Relaxed structures from a DFT study of these cases:
- In in place of one Rh atom in the top plane of the stepped Rh(211) surface
- In in place of one Rh atom 0.7 Å below the stepped Rh(211) surface
- In in place of one Rh atom 2.2 Å below the stepped Rh(211) surface
- In in place of one Rh atom 4.5 Å below the stepped Rh(211) surface

They can include metastable forms, forms that only their symmetry keeps from distorting, and reference structures, such as a clean host or a free molecule. Many lattices were held, and may come from another functional. Learned potentials proposed many of the starting structures, and made any amorphous part.

A slab (1 In and 55 Rh atoms), relaxed in rev-vdW-DF2 with the first 16 atoms held:
56
Lattice="8.5123 0 0 -1.7025 8.3403 0 0 0 23.6" pbc="T T F"
Rh 4.256 1.738 5.5
Rh 5.959 3.823 5.5
Rh -0.851 5.908 5.5
Rh 0.851 7.993 5.5
Rh 6.81 1.39 6.277
Rh 0 3.475 6.277
Rh 1.702 5.56 6.277
Rh 3.405 7.645 6.277
Rh 0.851 1.042 7.054
Rh 2.554 3.128 7.054
Rh 4.256 5.213 7.054
Rh 5.959 7.298 7.054
Rh 3.405 0.695 7.831
Rh 5.107 2.78 7.831
Rh 6.81 4.865 7.831
Rh 0 6.95 7.831
Rh 5.98 0.336 8.578
Rh 7.677 2.414 8.578
Rh 0.867 4.504 8.584
Rh 2.571 6.59 8.584
Rh 1.716 2.074 9.375
Rh 3.418 4.16 9.379
Rh 5.121 6.244 9.376
Rh -1.694 8.333 9.383
Rh 4.267 1.73 10.141
Rh 5.968 3.813 10.141
Rh -0.847 5.9 10.137
Rh 0.86 7.99 10.137
Rh 6.81 1.39 10.918
Rh 0.007 3.475 10.889
Rh 1.701 5.562 10.9
Rh 3.407 7.638 10.889
Rh 0.846 1.045 11.698
Rh 2.55 3.129 11.693
Rh 4.254 5.216 11.693
Rh 5.955 7.302 11.698
Rh 3.402 0.703 12.449
Rh 6.802 4.867 12.449
Rh -0.001 6.951 12.439
Rh 5.102 2.784 12.463
Rh 5.978 0.337 13.241
Rh 7.675 2.416 13.241
Rh 0.857 4.504 13.206
Rh 2.568 6.6 13.206
Rh 1.705 2.082 14.045
Rh 5.111 6.253 14.045
Rh -1.675 8.318 14.033
Rh 3.416 4.161 14.064
Rh 4.233 1.744 14.733
Rh 5.947 3.843 14.733
Rh -0.859 5.899 14.73
Rh 0.858 8.002 14.73
Rh 1.659 5.596 15.445
Rh 0.007 3.55 15.471
Rh 3.333 7.623 15.471
In 6.849 1.358 15.806

A slab (1 In and 55 Rh atoms), relaxed in rev-vdW-DF2 with the first 16 atoms held:
56
Lattice="8.5123 0 0 -1.7025 8.3403 0 0 0 23.6" pbc="T T F"
Rh 4.256 1.738 5.5
Rh 5.959 3.823 5.5
Rh -0.851 5.908 5.5
Rh 0.851 7.993 5.5
Rh 6.81 1.39 6.277
Rh 0 3.475 6.277
Rh 1.702 5.56 6.277
Rh 3.405 7.645 6.277
Rh 0.851 1.042 7.054
Rh 2.554 3.128 7.054
Rh 4.256 5.213 7.054
Rh 5.959 7.298 7.054
Rh 3.405 0.695 7.831
Rh 5.107 2.78 7.831
Rh 6.81 4.865 7.831
Rh 0 6.95 7.831
Rh 5.973 0.336 8.584
Rh 7.68 2.414 8.576
Rh 0.87 4.502 8.578
Rh 2.575 6.588 8.576
Rh 1.714 2.074 9.376
Rh 3.418 4.161 9.376
Rh 5.116 6.25 9.373
Rh -1.696 8.333 9.373
Rh 5.969 3.82 10.129
Rh -0.85 5.907 10.141
Rh 0.856 7.983 10.129
Rh 4.262 1.733 10.154
Rh 6.81 1.386 10.906
Rh 0.001 3.473 10.899
Rh 1.705 5.559 10.899
Rh 3.409 7.646 10.905
Rh 0.854 1.039 11.69
Rh 2.556 3.126 11.699
Rh 4.261 5.211 11.69
Rh 5.964 7.293 11.7
Rh 6.799 4.864 12.436
Rh -0.001 6.961 12.436
Rh 3.414 0.708 12.481
Rh 5.096 2.769 12.481
Rh 5.962 0.345 13.225
Rh 7.667 2.414 13.214
Rh 0.859 4.511 13.213
Rh 2.573 6.601 13.214
Rh 1.676 2.082 14.025
Rh 3.403 4.197 14.025
Rh 5.128 6.235 14.057
Rh -1.678 8.324 14.057
Rh 6.003 3.837 14.742
Rh -0.848 5.905 14.738
Rh 0.846 7.946 14.742
In 4.114 1.853 15.267
Rh 6.805 1.39 15.459
Rh -0.024 3.504 15.461
Rh 1.669 5.578 15.461
Rh 3.404 7.65 15.459

A slab (1 In and 55 Rh atoms), relaxed in rev-vdW-DF2 with the first 16 atoms held:
56
Lattice="8.5123 0 0 -1.7025 8.3403 0 0 0 23.6" pbc="T T F"
Rh 4.256 1.738 5.5
Rh 5.959 3.823 5.5
Rh -0.851 5.908 5.5
Rh 0.851 7.993 5.5
Rh 6.81 1.39 6.277
Rh 0 3.475 6.277
Rh 1.702 5.56 6.277
Rh 3.405 7.645 6.277
Rh 0.851 1.042 7.054
Rh 2.554 3.128 7.054
Rh 4.256 5.213 7.054
Rh 5.959 7.298 7.054
Rh 3.405 0.695 7.831
Rh 5.107 2.78 7.831
Rh 6.81 4.865 7.831
Rh 0 6.95 7.831
Rh 5.976 0.334 8.58
Rh 7.682 2.424 8.565
Rh 0.87 4.503 8.582
Rh 2.566 6.584 8.565
Rh 1.713 2.074 9.382
Rh 3.418 4.162 9.382
Rh 5.121 6.248 9.374
Rh -1.692 8.329 9.374
Rh 5.963 3.821 10.142
Rh -0.831 5.891 10.135
Rh 0.854 7.989 10.142
Rh 4.269 1.727 10.154
Rh 6.836 1.413 10.869
Rh 0.008 3.476 10.908
Rh 1.703 5.552 10.908
Rh 3.388 7.615 10.87
Rh 0.828 1.04 11.7
Rh 2.553 3.128 11.702
Rh 4.254 5.236 11.7
Rh 5.988 7.274 11.692
Rh 3.361 0.71 12.456
Rh 5.084 2.821 12.456
Rh 6.804 4.871 12.456
Rh -0.007 6.955 12.456
In 5.976 0.334 13.237
Rh 7.705 2.449 13.244
Rh 0.87 4.502 13.233
Rh 2.546 6.557 13.244
Rh 1.724 2.071 14.076
Rh 3.424 4.152 14.076
Rh 5.13 6.187 14.123
Rh -1.631 8.332 14.123
Rh -0.843 5.901 14.74
Rh 4.251 1.742 14.8
Rh 5.973 3.795 14.756
Rh 0.881 7.984 14.756
Rh 6.826 1.437 15.525
Rh -0.012 3.501 15.481
Rh 1.676 5.567 15.481
Rh 3.362 7.621 15.525

A slab (1 In and 55 Rh atoms), relaxed in rev-vdW-DF2 with the first 16 atoms held:
56
Lattice="8.5123 0 0 -1.7025 8.3403 0 0 0 23.6" pbc="T T F"
Rh 4.256 1.738 5.5
Rh 5.959 3.823 5.5
Rh -0.851 5.908 5.5
Rh 0.851 7.993 5.5
Rh 6.81 1.39 6.277
Rh 0 3.475 6.277
Rh 1.702 5.56 6.277
Rh 3.405 7.645 6.277
Rh 0.851 1.042 7.054
Rh 2.554 3.128 7.054
Rh 4.256 5.213 7.054
Rh 5.959 7.298 7.054
Rh 3.405 0.695 7.831
Rh 5.107 2.78 7.831
Rh 6.81 4.865 7.831
Rh 0 6.95 7.831
Rh 5.969 0.32 8.553
Rh 7.69 2.428 8.553
Rh 0.87 4.506 8.584
Rh 2.569 6.587 8.584
Rh 1.693 2.078 9.388
Rh 3.413 4.163 9.387
Rh 5.112 6.266 9.388
Rh -1.667 8.312 9.365
Rh 4.221 1.737 10.144
Rh 5.952 3.857 10.144
Rh -0.844 5.9 10.154
Rh 0.86 7.987 10.154
In 6.81 1.39 10.932
Rh 0.044 3.516 10.925
Rh 1.709 5.555 10.927
Rh 3.374 7.594 10.925
Rh 0.895 1.036 11.739
Rh 2.56 3.126 11.724
Rh 4.259 5.207 11.725
Rh 5.974 7.256 11.739
Rh 3.428 0.699 12.479
Rh 5.073 2.808 12.521
Rh 6.811 4.842 12.479
Rh -0.002 6.952 12.472
Rh 5.968 0.324 13.311
Rh 7.686 2.429 13.311
Rh 0.876 4.504 13.251
Rh 2.572 6.581 13.251
Rh 1.729 2.067 14.095
Rh 3.409 4.167 14.113
Rh 5.13 6.233 14.095
Rh -1.686 8.327 14.089
Rh 4.26 1.729 14.796
Rh 5.967 3.82 14.796
Rh -0.841 5.903 14.761
Rh 0.858 7.983 14.761
Rh 6.782 1.413 15.512
Rh -0.005 3.523 15.508
Rh 1.674 5.583 15.501
Rh 3.358 7.641 15.508
